Relaxed structures: amorphous Ta54Si10Te36 oxide

A learned potential made each cell by melting and quenching, and DFT then relaxed it at 0 K.

A cell of the glass, with its volume free (O68Si3Ta16Te11), relaxed in r2SCAN+rVV10:
98
Lattice="11.4674 0 0 0 11.4674 0 0 0 11.4674" pbc="T T T"
Si 0.179 3.152 0.11
O 8.39 6.264 0.15
Ta 7.744 0.566 0.256
O 3.717 3.046 0.259
O 5.677 5.398 0.736
O 3.913 10.003 0.879
Ta 5.789 3.451 1.032
O 10.566 4.029 0.963
O 6.331 1.613 1.051
O 1.2 2.39 1.138
O 0.091 6.897 1.064
O 8.911 1.781 1.194
O 8.149 10.499 1.252
Ta 9.759 6.51 1.448
O 6.535 7.95 1.375
Ta 2.902 2.467 2.101
O 9.202 8.113 2.109
O 7.293 3.796 2.164
O 3.607 0.82 2.27
Ta 9.166 3.359 2.271
O 4.528 3.482 2.513
O 1.617 10.374 2.544
Ta 7.53 9.215 2.567
O 5.891 10.114 2.8
Te 3.826 10.246 2.776
O 9.415 5.346 2.859
O 3.392 8.249 2.939
Te 5.964 6.15 3.503
O 2.208 2.978 3.745
O 9.628 2.638 3.798
O 2.057 5.798 3.871
O 7.13 7.564 3.867
Te 0.341 10.137 3.859
O 8.531 9.932 4.026
Ta 2.906 7.425 4.597
O 0.968 8.442 4.555
Te 6.598 1.006 4.721
Te 1.02 4.409 4.706
O 6.942 5.049 4.729
O 4.616 6.487 4.81
O 5.113 11.419 5.22
O 1.136 11.093 5.266
O 11.274 5.929 5.396
Te 8.53 5.915 5.502
O 3.739 9.003 5.541
O 6.059 2.54 5.632
Te 4.231 3.568 5.713
O 6.719 9.338 5.727
O 9.904 8.331 5.941
O 7.754 0.319 6.013
Ta 8.662 9.947 5.967
O 2.197 4.255 6.158
O 10.204 11.02 6.199
O 2.082 7.131 6.326
O 9.109 4.305 6.374
Ta 0.192 7.488 6.407
Ta 5.118 9.826 6.477
O 3.648 2.026 6.591
O 7.471 6.599 6.876
O 4.923 4.524 7.16
Ta 0.405 10.951 7.191
O 0.543 9.169 7.452
O 2.153 0.041 7.615
O 8.147 9.485 7.784
Si 8.96 3.703 7.893
O 5.468 8.48 7.901
O 4.838 11.15 7.896
O 9.683 2.276 8.114
O 7.363 3.549 8.128
O 0.053 6.495 8.052
Ta 3.559 1.098 8.294
Ta 7.294 7.925 8.396
O 11.046 0.197 8.761
Ta 5.824 4.242 8.913
O 9.097 7.286 8.867
O 2.076 2.239 9.044
O 9.611 4.678 8.992
O 4.526 2.688 9.059
Si 10.108 1.356 9.396
O 6.448 6.023 9.369
Te 3.324 7.249 9.433
O 3.834 5.085 9.55
Te 10.466 6.325 9.607
O 2.527 8.973 9.954
O 8.779 0.751 10.124
Ta 2.883 3.543 10.098
O 3.597 0.349 10.187
O 11.187 8.323 10.228
O 7.062 8.399 10.197
O 10.919 2.168 10.537
Te 4.621 10.293 10.542
O 6.3 3.534 10.622
O 1.181 4.139 10.733
O 1.967 6.661 10.695
O 4.599 7.447 10.793
O 6.24 11.218 10.789
Ta 6.46 6.884 11.31
Te 1.138 8.283 11.418

A cell of the glass, with its volume free (O68Si3Ta16Te11), relaxed in r2SCAN+rVV10:
98
Lattice="11.2292 0 0 0 11.2292 0 0 0 11.2292" pbc="T T T"
O 0.702 8.136 0.117
O 6.646 11.204 0.09
O 10.338 2.498 0.185
O 4.882 2.051 0.393
O 4.214 10.773 0.454
O 9.169 8.131 0.614
Ta 0.631 3.521 0.747
Te 2.896 9.372 0.663
O 9.116 0.099 0.811
Te 8.605 1.892 0.825
O 1.98 2.087 0.861
O 2.018 5.056 1.052
Ta 5.9 7.757 1.323
Te 10.782 7.692 1.546
O 7.203 9.439 1.746
Ta 3.627 2.157 1.751
O 4.611 6.412 1.975
Ta 5.794 10.821 2.033
O 4.773 9.087 2.181
O 7.133 6.829 2.343
O 11.001 9.455 2.275
O 7.025 1.217 2.357
O 3.992 3.827 2.544
Ta 3.061 5.573 2.462
O 9.199 2.349 2.563
O 0.466 3.418 2.564
O 4.313 0.714 2.712
O 9.42 5.585 2.745
O 2.234 7.413 2.652
O 0.224 0.526 3.229
O 2.418 1.987 3.724
Si 0.19 10.195 3.685
Ta 8.07 6.023 3.804
Ta 7.783 2.221 3.908
O 5.997 10.523 3.974
O 7.693 4.05 4.194
O 8.605 7.921 4.238
O 1.641 9.638 4.229
Te 0.633 2.056 4.309
O 2.355 5.534 4.272
O 0.05 7.493 4.317
Ta 2.123 7.818 4.534
O 6.096 1.795 4.7
O 6.111 6.241 4.702
O 10.295 9.948 4.853
Si 5.608 0.273 5.183
O 8.661 1.189 5.219
Te 3.944 2.618 5.229
O 3.874 7.796 5.225
O 4.042 0.698 5.539
Te 9.965 8.14 5.494
O 0.024 4.717 5.603
O 0.955 0.728 5.832
O 8.934 6.003 5.769
O 2.257 3.161 5.985
Ta 1.919 5.21 6.191
Ta 5.276 6.679 6.224
O 1.544 7.071 6.292
O 6.474 11.186 6.504
Te 9.682 4.471 6.594
O 3.755 5.488 6.576
O 4.755 2.789 6.99
O 6.211 8.219 6.962
Te 8.181 0.862 7.115
O 7.575 2.65 7.144
O 6.286 5.212 7.154
Si 0.304 0.636 7.314
O 10.106 1.417 7.332
O 1.265 4.641 7.881
O 0.299 10.319 7.901
Ta 6.072 3.624 8.123
O 10.069 5.237 8.288
O 1.093 1.48 8.469
Te 2.506 2.69 8.72
Ta 6.319 8.633 8.825
O 4.887 7.13 8.867
O 7.677 7.062 8.949
O 0.019 7.493 8.907
O 6.155 1.808 9.146
O 5.208 10.18 9.1
O 4.554 4.323 9.19
O 7.844 9.775 9.25
Ta 0.537 5.662 9.354
O 7.409 4.24 9.49
O 2.322 6.364 9.502
Ta 0.386 9.242 9.526
O 3.401 1.258 9.599
Ta 5.136 0.619 10.111
O 1.542 3.641 10.084
Te 4.092 5.988 10.167
O 2.12 9.834 10.163
Te 7.927 5.835 10.328
O 10.127 9.918 10.298
O 6.602 8.507 10.868
O 11.025 5.193 11.018
O 6.231 6.061 11.184
O 4.018 8.023 11.217
Ta 8.245 9.786 11.162

A cell of the glass, with its volume free (O68Si3Ta16Te11), relaxed in r2SCAN+rVV10:
98
Lattice="11.34 0 0 0 11.34 0 0 0 11.34" pbc="T T T"
O 3.041 10.058 0.027
Te 1.118 1.804 0.264
Te 8.387 2.3 0.293
O 6.478 2.322 0.435
O 10.745 9.484 0.459
O 5.805 10.223 0.467
O 7.557 7.728 0.725
O 10.988 0.697 0.856
Ta 8.373 5.88 1.013
O 4.418 3.774 1.179
O 0.863 3.273 1.37
O 2.393 1.012 1.494
O 10.219 5.226 1.461
Si 2.771 6.812 1.498
Ta 7.12 9.393 1.479
O 6.648 5.23 1.56
O 4.302 6.343 1.808
O 8.593 10.508 1.765
Te 2.933 10.269 1.893
Si 5.123 4.972 1.999
O 2.697 8.326 2.041
O 8.764 2.483 2.135
Ta 10.541 10.309 2.236
O 1.743 5.861 2.333
O 1.138 10.278 2.523
Ta 0.25 4.744 2.602
O 8.535 6.529 2.819
O 6.226 9.151 3.036
O 10.167 8.712 3.103
O 10.39 0.458 3.457
O 5.492 1.62 3.548
O 2.364 3.37 3.608
O 5.02 4.459 3.554
O 10.991 3.185 3.724
Te 1.456 1.698 3.892
Ta 9.395 2.039 3.948
O 10.918 5.951 3.931
O 7.967 0.64 4.22
Ta 9.549 7.244 4.301
O 3.25 1.166 4.44
Ta 4.201 2.915 4.355
O 8.119 3.448 4.538
O 7.966 8.41 4.863
Ta 6.359 0.77 5.001
Te 6.12 8.468 5.088
O 5.692 10.345 5.332
Te 7.288 4.838 5.448
O 8.804 5.888 5.613
O 2.472 6.25 5.627
O 10.622 8.222 5.585
O 1.153 1.792 5.756
O 9.868 1.757 5.794
O 5.657 2.542 5.768
O 3.478 3.763 5.929
Te 2.214 8.077 6.115
Si 3.282 5.188 6.627
O 7.031 0.903 6.909
O 4.768 5.792 6.924
O 6.333 8.198 6.981
O 11.322 10.726 6.959
Ta 11.129 1.436 7.171
O 7.349 4.023 7.17
O 3.674 8.2 7.248
Ta 10.499 9.032 7.279
Te 3.024 0.528 7.391
O 0.994 8.05 7.51
O 8.762 9.978 7.479
Ta 6.208 2.593 7.83
O 4.428 1.68 7.902
O 11.142 3.256 7.862
O 2.351 5.061 7.931
O 9.401 7.341 7.901
O 1.56 1.25 8.286
Ta 5.17 7.211 8.29
O 9.781 0.933 8.415
Ta 8.007 0.053 8.516
O 3.403 10.628 8.73
O 6.88 6.558 8.982
O 7.481 1.939 9.067
O 6.312 10.841 9.214
Te 10.328 4.189 9.299
O 10.69 9.03 9.262
O 5.51 3.546 9.354
Te 8.353 7.705 9.398
O 4.162 6.076 9.461
O 4.964 8.598 9.618
Ta 2.474 5.272 9.845
O 0.515 5.102 9.88
Ta 4.676 10.382 10.184
O 8.833 10.772 10.249
Te 10.748 10.605 10.297
O 2.997 3.596 10.414
O 10.528 2.792 10.53
O 9.15 6.459 10.583
O 4.348 1.013 10.65
Ta 4.816 2.762 10.931
O 8.347 4.154 11.294
O 2.371 6.548 11.296

A cell of the glass, with its volume free (O68Si3Ta16Te11), relaxed in r2SCAN+rVV10:
98
Lattice="11.2042 0 0 0 11.2042 0 0 0 11.2042" pbc="T T T"
Te 0.741 1.095 0.094
Ta 3.812 2.33 0.147
O 10.432 2.289 0.139
O 1.169 9.726 0.077
O 1.755 2.802 0.337
O 5.769 4.661 0.327
O 2.941 0.545 0.415
O 4.944 9.977 0.391
Te 5.11 6.422 0.46
Ta 3.071 9.746 0.531
Te 10.031 6.353 0.745
Ta 6.337 11.177 1.009
O 7.944 1.038 1.236
O 3.024 7.9 1.163
O 2.142 5.235 1.299
O 8.041 4.534 1.37
O 6.634 7.051 1.407
O 0.366 7.328 1.745
O 4.048 3.042 1.903
O 7.005 9.646 1.902
O 0.57 0.879 2.027
O 4.411 5.807 2.235
Te 2.033 6.777 2.367
O 2.621 10.146 2.484
O 5.425 0.544 2.585
Si 4.524 4.29 2.846
Si 7.617 4.557 2.932
Ta 6.991 8.094 2.993
O 10.869 4.636 3.072
O 6.076 4.067 3.203
O 5.06 8.52 3.366
Te 1.369 11.088 3.437
O 8.706 8.788 3.478
O 7.824 6.094 3.612
O 0.051 9.738 3.565
O 9.132 0.31 3.818
O 8.385 3.375 3.768
O 3.607 4.212 4.188
Te 4.993 1.125 4.326
Ta 11.008 4.476 4.815
O 1.273 5.862 4.825
O 2.536 8.716 4.762
Ta 9.671 9.881 4.758
O 6.74 1.398 4.889
Ta 8.725 1.868 4.88
O 6.751 7.902 5.001
O 10.474 2.57 5.056
O 4.203 6.561 5.11
O 4.746 10.687 5.146
Te 4.574 8.457 5.203
O 9.686 5.561 5.649
Ta 2.907 5.254 5.684
Ta 8.083 6.674 5.773
O 9.261 8.286 5.845
O 1.44 3.737 5.95
O 6.983 5.028 5.958
O 0.126 10.164 6.094
O 9.137 0.043 6.204
Te 1.26 8.323 6.152
O 3.287 1.427 6.678
O 8.24 2.688 6.653
Te 6.574 3.513 7.012
O 2.297 6.687 7.016
O 3.546 4.196 7.162
O 0.557 1.692 7.359
O 2.438 9.163 7.352
Ta 2.139 2.861 7.543
O 7.395 7.051 7.521
Ta 10.644 0.246 7.584
Te 4.036 0.377 8.101
O 5.764 0.986 8.072
O 4.72 7.337 8.218
Te 7.678 10.393 8.534
O 6.916 4.345 8.633
Si 6.289 7.393 8.663
Ta 2.837 7.694 8.749
O 9.404 9.531 8.691
O 9.266 0.914 8.794
O 0.535 10.662 8.835
O 1.321 3.79 8.96
O 0.841 8.022 9.125
O 6.551 8.945 9.096
O 3.187 1.777 9.155
O 2.648 6.217 9.891
O 3.296 9.087 9.902
O 6.476 6.474 9.997
Ta 10.954 9.245 10.056
O 7.993 2.821 10.333
O 7.473 10.975 10.345
O 3.66 3.957 10.431
O 8.944 5.679 10.393
Ta 1.804 4.649 10.649
Ta 7.471 4.593 10.572
Ta 8.908 1.237 10.828
O 0.129 5.53 10.861
O 10.18 10.937 11.029
O 9.883 8.036 11.083
O 5.446 1.458 11.169

A cell of the glass, with its volume free (O71Si3Ta18Te10), relaxed in r2SCAN+rVV10:
102
Lattice="11.3414 0 0 0 11.3414 0 0 0 11.3414" pbc="T T T"
Te 11.049 2.142 0.236
O 4.684 11.27 0.21
O 5.249 2.904 0.437
O 1.649 11.007 0.432
Ta 0.445 9.345 0.524
O 6.716 5.224 0.621
Ta 6.58 10.691 0.64
O 2.832 1.941 0.897
O 1.216 6.061 0.901
O 10.576 8.003 1.093
O 8.295 9.956 1.114
O 4.049 5.278 1.314
Te 3.174 0.174 1.393
O 7.138 0.981 1.544
Ta 2.95 6.882 1.475
O 8.21 7.312 1.513
O 1.883 8.589 1.47
Ta 5.584 4.154 1.789
O 10.865 10.225 2.089
Ta 9.146 8.829 2.3
O 9.687 2.436 2.415
O 0.502 3.996 2.45
O 5.862 10.115 2.372
Te 0.21 5.869 2.534
O 4.249 7.576 2.706
O 7.19 3.576 2.853
Ta 8.075 1.547 3.076
O 4.372 3.396 3.087
O 1.928 6.289 3.295
O 6.155 5.84 3.351
O 8.97 11.267 3.411
O 0.231 1.177 3.543
O 7.711 8.813 3.513
O 9.561 4.596 3.65
Si 5.072 6.933 3.93
Te 10.812 2.976 3.955
Ta 10.958 10.793 4.024
O 10.289 8.789 4.099
Ta 7.849 5.065 4.18
Te 6.253 9.842 4.247
O 3.093 1.45 4.308
O 4.215 10.223 4.32
O 6.63 1.473 4.358
Si 3.636 2.973 4.45
O 1.407 10.414 4.67
O 2.344 3.959 4.831
O 8.509 6.671 4.759
O 9.215 2.095 4.909
O 4.155 6.027 4.915
O 5.671 8.109 4.853
O 11.197 6.31 5.164
Ta 3.011 11.149 5.379
Te 2.409 5.717 5.549
O 4.735 3.103 5.624
Ta 10.043 7.616 5.723
O 7.604 4.128 5.798
O 10.238 11.071 5.756
Ta 6.09 1.835 6.155
O 4.973 0.406 6.381
O 8.417 8.84 6.354
O 7.639 0.808 6.734
Ta 9.468 1.211 6.749
O 2.574 1.184 6.865
O 11.328 1.903 6.862
O 3.231 9.994 6.974
O 11.13 8.612 7.086
O 3.23 5.052 7.165
O 6.175 5.67 7.265
O 9.231 6.592 7.324
O 9.143 2.95 7.636
O 6.383 2.939 7.788
Te 7.763 4.25 7.763
Te 8.007 7.948 7.961
Ta 1.302 1.664 8.149
Ta 4.659 5.678 8.294
O 0.903 11.099 8.348
O 0.967 3.755 8.417
O 3.83 7.38 8.37
Te 4.171 10.875 8.359
O 9.62 0.206 8.526
O 5.59 9.581 8.535
Ta 11.043 9.664 8.679
O 9.21 8.998 8.962
O 3.081 1.944 9.382
O 4.438 4.359 9.618
O 3.32 9.764 9.712
O 5.766 6.679 9.777
Ta 4.643 8.352 9.838
Te 0.625 4.867 9.854
O 0.481 1.674 9.977
O 8.462 6.661 10.042
O 0.644 8.7 9.993
Si 9.161 0.145 10.121
O 7.576 11.189 10.351
O 10.387 10.515 10.644
Ta 3.583 3.057 10.733
O 10.643 3.956 10.915
O 2.004 4.108 10.893
O 9.35 1.573 10.958
O 3.558 7.496 11.161
O 6.178 8.742 11.187
Ta 7.202 6.897 11.282

A cell of the glass, with its volume free (O68Si3Ta16Te11), relaxed in r2SCAN+rVV10:
98
Lattice="11.3243 0 0 0 11.3243 0 0 0 11.3243" pbc="T T T"
O 7.331 1.925 0.082
O 3.107 10.253 0.115
O 4.369 4.5 0.187
O 7.156 4.592 0.163
Ta 2.554 8.487 0.156
O 0.918 0.394 0.445
Ta 2.719 0.984 0.362
O 4.666 1.533 0.535
O 9.733 3.259 0.618
O 7.67 9.074 0.742
O 9.022 6.89 0.816
O 2.367 2.768 0.943
O 0.935 7.517 0.929
O 10.592 9.714 1.219
Si 3.288 4.043 1.326
Ta 7.502 5.983 1.416
O 5.382 9.124 1.597
O 2.32 5.288 1.687
Ta 9.184 8.67 1.802
O 5.676 6.457 2.028
O 3.05 7.959 2.069
O 3.033 0.426 2.29
Ta 0.911 6.355 2.439
Ta 9.782 3.415 2.539
O 11.073 4.903 2.482
O 8.37 4.831 2.609
O 4.154 3.64 2.652
O 8.352 2.132 2.758
Te 4.746 7.893 2.93
Te 4.733 0.442 3.011
O 11.247 2.128 3.05
O 10.502 7.499 2.959
O 7.899 7.447 3.063
O 8.792 9.949 3.232
O 4.484 10.091 3.923
O 1.661 6.451 4.167
O 6.291 3.166 4.265
Te 9.123 6.83 4.413
O 4.202 1.437 4.52
Ta 4.352 3.479 4.532
Ta 7.887 2.232 4.613
O 9.546 3.422 4.574
O 7.248 0.426 4.858
O 9.61 0.912 4.928
Te 11.266 1.916 4.923
O 2.407 3.443 4.924
O 0.848 0.124 5.017
O 4.038 5.337 4.958
Ta 8.671 10.349 5.066
O 9.458 8.465 5.228
Ta 2.186 5.26 5.626
O 7.403 6.635 5.582
O 0.154 5.188 5.8
O 4.848 8.403 5.915
O 7.132 9.455 5.935
Te 4.841 10.269 6.049
O 7.783 2.973 6.516
O 2.956 10.251 6.546
O 4.915 3.388 6.55
O 9.796 10.424 6.649
Te 1.172 10.819 6.808
Te 6.659 7.75 6.9
O 2.502 6.503 7.039
Te 10.384 4.917 7.294
O 1.439 1.248 7.388
O 2.104 4.073 7.453
Ta 6.313 3.073 7.648
O 6.244 1.147 7.738
O 10.872 3.183 7.701
O 8.318 8.077 7.901
O 5.453 9.93 8.024
O 11.017 8.303 8.176
Ta 9.439 9.597 8.356
O 6.759 4.733 8.588
O 0.205 5.711 8.571
Si 6.361 11.132 8.63
Ta 2.437 5.568 8.732
O 7.903 10.697 8.775
Ta 1.259 2.617 8.895
O 10.778 10.982 9.006
O 4.279 5.635 9.098
O 5.609 2.905 9.709
O 2.536 1.471 9.817
O 1.898 4.119 9.905
O 1.909 7.113 9.867
Te 11.246 7.569 9.905
O 11.175 2.167 10.008
O 5.803 0.215 10.086
Ta 5.716 4.96 10.23
O 9.699 9.097 10.25
O 0.952 9.23 10.423
Te 9.093 2.228 10.523
Si 5.863 1.672 10.812
O 6.518 6.849 10.866
O 4.187 7.82 10.859
Ta 10.911 10.729 10.904
Te 5.982 8.701 11.084
O 9.431 0.571 11.302
